Relaxed surfaces of SeTh2CO (P3m1)

Miller indices refer to the conventional cell with roughly a = 4.1 Å, c = 7.2 Å. A slab's termination, or an adsorbate's site, needn't be the most stable one. Unless it was free, the lattice is the bulk crystal's, which may come from another functional.

A (01-11) slab (5 C, 5 O, 5 Se and 10 Th atoms), relaxed in r2SCAN with the first 9 atoms held:
25
Lattice="4.0891 0 0 -2.0445 7.9931 0 0 0 30.2022" pbc="T T F"
Th 0 3.946 12.015
O 2.045 4.883 12.868
C 2.045 7.599 14.159
Th 2.045 0.691 14.94
Se 0 3.201 15.016
Th 2.045 5.514 15.189
O 0 6.452 16.043
C 2.045 1.174 17.334
Th 0 2.26 18.114
C 2.045 4.358 8.043
Se 0 0.055 8.538
Th 0 5.445 8.593
Th 2.044 2.313 8.951
O 0 3.233 9.821
C 0 6.025 10.986
Th 2.045 7.099 11.695
Se 2.044 1.608 11.905
Se 2.045 4.767 18.273
Th 0 7.097 18.366
O 0 0.061 19.304
C 0 2.817 20.485
Th 2.044 3.805 21.166
Th 0 0.733 21.536
Se 0 6.3 21.549
O 2.044 1.691 22.187

A (11-20) slab (6 C, 6 O, 6 Se and 12 Th atoms), relaxed in r2SCAN:
30
Lattice="7.0825 0 0 0 7.1658 0 0 0 25.8427" pbc="T T F"
Se 7.08 0.128 7.699
Th 2.389 2.133 7.942
O 4.632 2.612 7.952
C 2.467 4.357 7.975
Th 4.698 4.918 7.964
Se 3.551 0.048 9.825
Th 5.918 2.01 9.782
Th 1.181 5.079 9.818
O 1.198 2.501 9.857
C 5.892 4.387 9.856
Se 7.075 0.067 11.904
Th 2.36 2.075 11.923
O 4.707 2.524 11.902
C 2.346 4.399 11.898
Th 4.708 5.002 11.918
Se 3.533 0.067 13.939
Th 5.901 2.075 13.92
O 1.165 2.524 13.941
C 5.888 4.399 13.944
Th 1.167 5.002 13.924
Se 0.009 0.048 16.018
O 4.74 2.501 15.985
C 2.351 4.387 15.987
Th 4.722 5.079 16.025
Th 2.376 2.01 16.06
Th 5.93 2.133 17.901
O 1.091 2.612 17.891
C 6.009 4.357 17.867
Th 1.156 4.918 17.879
Se 3.539 0.128 18.144

A (01-12) slab (6 C, 6 O, 6 Se and 12 Th atoms), relaxed in r2SCAN with the first 14 atoms held:
30
Lattice="4.0891 0 0 0 10.0752 0 0 0 30.4117" pbc="T T F"
Se 2.045 2.54 12.527
O 2.045 5.948 12.477
C 2.045 8.933 12.847
Th 0 0.133 13.246
Th 2.045 7.279 14.481
Se 0 5.029 15.046
O 0 8.438 14.996
C 0 1.347 15.366
Th 2.045 2.623 15.764
Th 0 9.768 17
O 2.045 0.852 17.515
Se 2.045 7.518 17.564
C 2.045 3.836 17.885
Th 0 5.112 18.283
C 2.045 3.844 8.025
Th 0 4.951 8.316
Th 2.045 2.199 9.574
Se 0 10.018 9.783
O 0 3.382 10.061
C 0 6.414 10.283
Th 2.045 7.724 10.756
Th 0 4.793 11.997
Th 2.045 2.239 19.638
O 0 3.452 20.029
Se 0 10.013 20.111
C 0 6.438 20.287
Th 2.045 7.605 20.673
Th 0 4.824 22.03
O 2.045 6.097 22.319
Se 2.045 2.768 22.559

A (0001) slab (4 C, 4 O, 4 Se and 8 Th atoms), relaxed in r2SCAN with the first 10 atoms held:
20
Lattice="4.0891 0 0 0 7.0825 0 0 0 29.9516" pbc="T T F"
C 0 2.361 12.132
C 2.045 5.902 12.132
Th 2.045 1.18 12.759
Th 0 4.722 12.759
Se 0 0 14.976
Se 2.045 3.541 14.976
Th 0 2.361 16.973
Th 2.045 5.902 16.973
O 2.045 1.18 17.435
O 0 4.722 17.435
Se 0 0.026 7.982
Th 2.045 5.977 9.771
Th 0 2.326 9.862
O 0 4.616 10.143
O 2.045 1.266 10.273
C 0 2.318 19.241
C 2.045 5.947 19.314
Th 2.045 1.248 19.888
Th 0 4.626 20.003
Se 2.045 3.459 21.842
